Relaxed structures: Cmce Ga(001) on P42/nmc ZrO2(001)

5 cells of Ga(001) on 6 of ZrO2(001), with [010] along [100]; the film is strained by −3.4% and −4.9% in the plane and +4.2% along its normal. The learned potential PET-MAD placed the film on the substrate, for up to three pairs of terminations. DFT then relaxed up to 6 Å on each side of the interface, with the rest of the substrate held and the rest of the film rigid, and the same atoms of each slab alone.

The interface (Ga60O84Zr42), relaxed in r2SCAN+rVV10:
186
Lattice="-7.1917 0 0 -3.5958 -10.7875 0 0 0 46.08" pbc="T T F"
O -9.008 -10.78 7.05
O -5.412 -10.78 7.05
O -9.008 -7.184 7.05
O -5.412 -7.184 7.05
O -5.412 -3.588 7.05
O -1.817 -3.588 7.05
Zr -9.006 -8.984 7.997
Zr -5.41 -8.984 7.997
Zr -5.41 -5.388 7.997
Zr -1.815 -5.388 7.997
Zr -5.41 -1.792 7.997
Zr -1.815 -1.792 7.997
O -7.208 -8.979 8.934
O -3.612 -8.979 8.934
O -7.208 -5.384 8.934
O -3.612 -5.384 8.934
O -7.208 -1.788 8.934
O -3.612 -1.788 8.934
O -9.006 -10.779 9.667
O -5.41 -10.779 9.667
O -9.006 -7.183 9.667
O -5.41 -7.183 9.667
O -5.41 -3.587 9.667
O -1.815 -3.587 9.667
Zr -7.211 -10.786 10.637
Zr -3.615 -10.786 10.637
Zr -7.211 -7.19 10.637
Zr -3.615 -7.19 10.637
Zr -7.211 -3.595 10.637
Zr -3.615 -3.595 10.637
O -7.198 -8.988 11.642
O -3.602 -8.988 11.642
O -7.198 -5.393 11.642
O -3.602 -5.393 11.642
O -7.198 -1.797 11.642
O -3.602 -1.797 11.642
O -8.991 -7.191 12.247
O -5.395 -7.191 12.247
O -5.395 -3.595 12.247
O -1.8 -3.595 12.247
O -5.395 0 12.247
O -1.799 0 12.247
Zr -8.99 -8.99 13.256
Zr -5.394 -8.99 13.256
Zr -5.394 -5.394 13.256
Zr -1.798 -5.394 13.256
Zr -5.394 -1.798 13.256
Zr -1.798 -1.798 13.256
O -7.192 -8.99 14.297
O -3.596 -8.99 14.297
O -7.192 -5.394 14.297
O -3.596 -5.394 14.297
O -7.192 -1.798 14.297
O -3.596 -1.798 14.297
O -8.99 -7.192 14.816
O -5.394 -7.192 14.816
O -5.394 -3.596 14.816
O -1.798 -3.596 14.816
O -5.394 0 14.816
O -1.798 0 14.816
Zr -7.192 -7.192 15.857
Zr -3.596 -7.192 15.857
Zr -7.192 -3.596 15.857
Zr -3.596 -3.596 15.857
Zr -3.596 0 15.857
Zr 0 0 15.857
O -7.192 -8.99 16.898
O -3.596 -8.99 16.898
O -7.192 -5.394 16.898
O -3.596 -5.394 16.898
O -7.192 -1.798 16.898
O -3.596 -1.798 16.898
O -8.99 -7.192 17.416
O -5.394 -7.192 17.416
O -5.394 -3.596 17.416
O -1.798 -3.596 17.416
O -5.394 0 17.416
O -1.798 0 17.416
Zr -8.99 -8.99 18.457
Zr -5.394 -8.99 18.457
Zr -5.394 -5.394 18.457
Zr -1.798 -5.394 18.457
Zr -5.394 -1.798 18.457
Zr -1.798 -1.798 18.457
O -7.197 -9.011 19.459
O -3.595 -8.993 19.485
O -7.197 -5.385 19.462
O -3.595 -5.4 19.483
O -7.192 -1.837 19.471
O -3.597 -1.772 19.476
O -5.384 -10.784 20.042
O -5.41 -7.192 20.042
O -5.383 -3.602 20.041
O -9.005 -7.193 20.073
O -1.825 -3.588 20.101
O -5.421 -0.01 20.099
Zr -7.176 -10.782 21.032
Zr -7.175 -3.573 21.032
Zr -3.609 -10.74 21.117
Zr -7.199 -7.174 21.067
Zr -3.609 -7.176 21.071
Zr -3.609 -3.609 21.116
O -7.283 -8.998 22.01
O -7.289 -5.358 22.014
O -3.718 -8.944 22.08
O -3.717 -5.411 22.078
O -7.299 -1.802 22.066
O -3.703 -1.768 22.071
O -5.581 -7.177 22.694
O -5.478 -3.545 22.687
O -1.881 -0.025 22.692
O -9.082 -7.178 22.836
O -9.212 -10.732 22.871
O -2.021 -3.621 22.883
Zr -5.589 -8.994 23.589
Zr -5.58 -5.361 23.59
Zr -5.564 -1.759 23.666
Zr -1.97 -1.808 23.678
Zr -9.122 -8.907 23.896
Zr -1.922 -5.45 23.898
O -7.241 -9.13 24.603
O -7.232 -5.242 24.606
O -3.896 -8.95 24.707
O -3.89 -5.39 24.711
O -7.344 -1.894 24.656
O -3.761 -1.663 24.658
Ga -8.509 -7.169 26.373
Ga -7.683 -2.515 26.579
Ga -4.069 -1.062 26.59
Ga -4.194 -8.861 26.71
Ga -4.195 -5.463 26.719
Ga -9.089 -9.762 27.174
Ga -1.879 -4.618 27.185
Ga -6.108 -7.193 27.263
Ga -5.378 -3.089 27.34
Ga -1.762 -0.476 27.345
Ga -2.452 -7.24 28.754
Ga -6.157 -9.328 28.92
Ga -6.142 -5.094 28.899
Ga -2.546 -2.745 28.928
Ga -6.152 -0.913 28.911
Ga -8.472 -9.439 29.718
Ga -4.742 -7.211 29.664
Ga -8.462 -5.006 29.718
Ga -4.784 -2.943 29.866
Ga -1.192 -0.68 29.862
Ga -8.355 -7.218 31.188
Ga -4.769 -9.315 31.273
Ga -4.771 -5.114 31.263
Ga -1.169 -2.911 31.289
Ga -4.762 -0.723 31.289
Ga -9.706 -9.367 32.166
Ga -6.11 -7.21 32.166
Ga -2.514 -5.052 32.166
Ga -6.11 -2.895 32.166
Ga -2.514 -0.737 32.166
Ga -6.105 -9.365 33.668
Ga -2.509 -7.208 33.668
Ga -6.105 -5.05 33.668
Ga -2.509 -2.893 33.668
Ga -6.105 -0.735 33.668
Ga -8.387 -9.364 34.5
Ga -4.791 -7.207 34.5
Ga -8.387 -5.049 34.5
Ga -4.791 -2.892 34.5
Ga -1.195 -0.734 34.5
Ga -4.889 -9.368 36.081
Ga -8.485 -7.21 36.081
Ga -4.889 -5.053 36.081
Ga -1.293 -2.895 36.081
Ga -4.889 -0.738 36.081
Ga -9.784 -9.37 36.844
Ga -6.189 -7.212 36.844
Ga -2.593 -5.054 36.844
Ga -6.189 -2.897 36.844
Ga -2.593 -0.74 36.844
Ga -5.811 -9.359 38.687
Ga -9.407 -7.202 38.687
Ga -5.811 -5.044 38.687
Ga -2.215 -2.887 38.687
Ga -5.811 -0.729 38.687
Ga -8.212 -9.358 38.982
Ga -4.616 -7.201 38.982
Ga -8.212 -5.043 38.982
Ga -4.616 -2.886 38.982
Ga -1.02 -0.728 38.982

The strained slab of Cmce Ga(001) alone (Ga60), relaxed in r2SCAN+rVV10:
60
Lattice="-7.1917 0 0 -3.5958 -10.7875 0 0 0 25.6" pbc="T T F"
Ga -9.512 -8.696 6.785
Ga -4.771 -8.662 6.775
Ga -8.37 -6.496 6.805
Ga -5.92 -6.548 6.803
Ga -2.325 -4.38 6.768
Ga -4.774 -4.342 6.811
Ga -5.928 -2.228 6.784
Ga -1.186 -2.181 6.792
Ga -2.329 -0.064 6.766
Ga -4.778 -0.031 6.795
Ga -6.424 -9.384 8.849
Ga -2.832 -7.236 8.866
Ga -6.428 -5.072 8.871
Ga -2.83 -2.92 8.857
Ga -6.428 -0.757 8.861
Ga -8.761 -9.382 9.493
Ga -5.167 -7.224 9.5
Ga -8.769 -5.069 9.486
Ga -5.167 -2.905 9.492
Ga -1.578 -0.751 9.482
Ga -5.001 -9.349 11.133
Ga -8.596 -7.187 11.138
Ga -5 -5.028 11.14
Ga -1.405 -2.873 11.134
Ga -5 -0.714 11.137
Ga -9.918 -9.35 11.994
Ga -6.322 -7.193 11.994
Ga -2.726 -5.035 11.994
Ga -6.322 -2.877 11.994
Ga -2.726 -0.72 11.994
Ga -6.317 -9.348 13.497
Ga -2.721 -7.191 13.497
Ga -6.317 -5.033 13.497
Ga -2.721 -2.876 13.497
Ga -6.317 -0.718 13.497
Ga -8.599 -9.347 14.329
Ga -5.003 -7.19 14.329
Ga -8.599 -5.032 14.329
Ga -5.003 -2.875 14.329
Ga -1.407 -0.717 14.329
Ga -5.101 -9.351 15.909
Ga -8.697 -7.193 15.909
Ga -5.101 -5.036 15.909
Ga -1.505 -2.878 15.909
Ga -5.101 -0.721 15.909
Ga -9.996 -9.352 16.672
Ga -6.4 -7.195 16.672
Ga -2.804 -5.037 16.672
Ga -6.4 -2.88 16.672
Ga -2.804 -0.722 16.672
Ga -6.023 -9.342 18.515
Ga -2.427 -7.185 18.515
Ga -6.023 -5.027 18.515
Ga -2.427 -2.87 18.515
Ga -6.023 -0.712 18.515
Ga -8.424 -9.341 18.811
Ga -4.828 -7.184 18.811
Ga -8.424 -5.026 18.811
Ga -4.828 -2.869 18.811
Ga -1.232 -0.711 18.811
